Relaxed structures from a DFT study of gaseous BH2(CF3); name: (trifluoromethyl)borane

They can include metastable forms and fragments. An ion may have rearranged or come apart. Learned potentials proposed many of the starting structures.

The neutral form of BH2(CF3) (1 B, 1 C, 3 F and 2 H atoms, singlet), relaxed in ωB97X-D3(BJ):
7
pbc="F F F"
B -0.945 0.044 -0.219
H -1.694 -0.647 0.393
H -1.279 0.717 -1.139
F 1.161 -1.002 -0.553
C 0.61 0.01 0.174
F 0.856 -0.254 1.472
F 1.292 1.132 -0.128

The cation of BH2(CF3) (1 B, 1 C, 3 F and 2 H atoms, charge +1, doublet), relaxed in ωB97X-D3(BJ):
7
pbc="F F F"
B -1.086 0.235 -0.457
H -1.804 -0.488 0.142
H -0.876 1.043 -1.292
F 1.047 -1.153 -0.418
C 0.744 -0.14 0.331
F 0.531 -0.418 1.57
F 1.443 0.92 0.124

The anion of BH2(CF3) (1 B, 1 C, 3 F and 2 H atoms, charge -1, doublet), relaxed in ωB97X-D3(BJ):
7
pbc="F F F"
B -1.004 0.002 -0.127
H -1.387 0.006 -1.271
H -1.644 0.491 0.773
F 1.222 -0.987 -0.74
C 0.566 -0.106 0.096
F 0.957 -0.488 1.364
F 1.29 1.081 -0.095

The neutral form of BH(CF3) (1 B, 1 C, 3 F and 1 H atoms, doublet), relaxed in ωB97X-D3(BJ):
6
pbc="F F F"
B -0.656 -0.594 0.833
H -1.81 -0.317 0.889
F 1.681 -0.231 0.046
C 0.391 0.073 -0.175
F 0.089 -0.353 -1.427
F 0.304 1.422 -0.167

The cation of BH(CF3) (1 B, 1 C, 3 F and 1 H atoms, charge +1, singlet), relaxed in ωB97X-D3(BJ):
6
pbc="F F F"
B -0.602 -0.524 0.723
H -1.256 -1.104 1.517
F 1.563 -0.009 -0.093
C 0.293 0.26 -0.356
F -0.045 -0.177 -1.559
F 0.046 1.554 -0.232

The anion of BH(CF3) (1 B, 1 C, 3 F and 1 H atoms, charge -1, triplet), relaxed in ωB97X-D3(BJ):
6
pbc="F F F"
B -0.713 -0.514 0.889
H -1.885 -0.251 0.847
F 1.644 -0.395 0.076
C 0.352 0.031 -0.137
F 0.123 -0.292 -1.476
F 0.478 1.421 -0.2
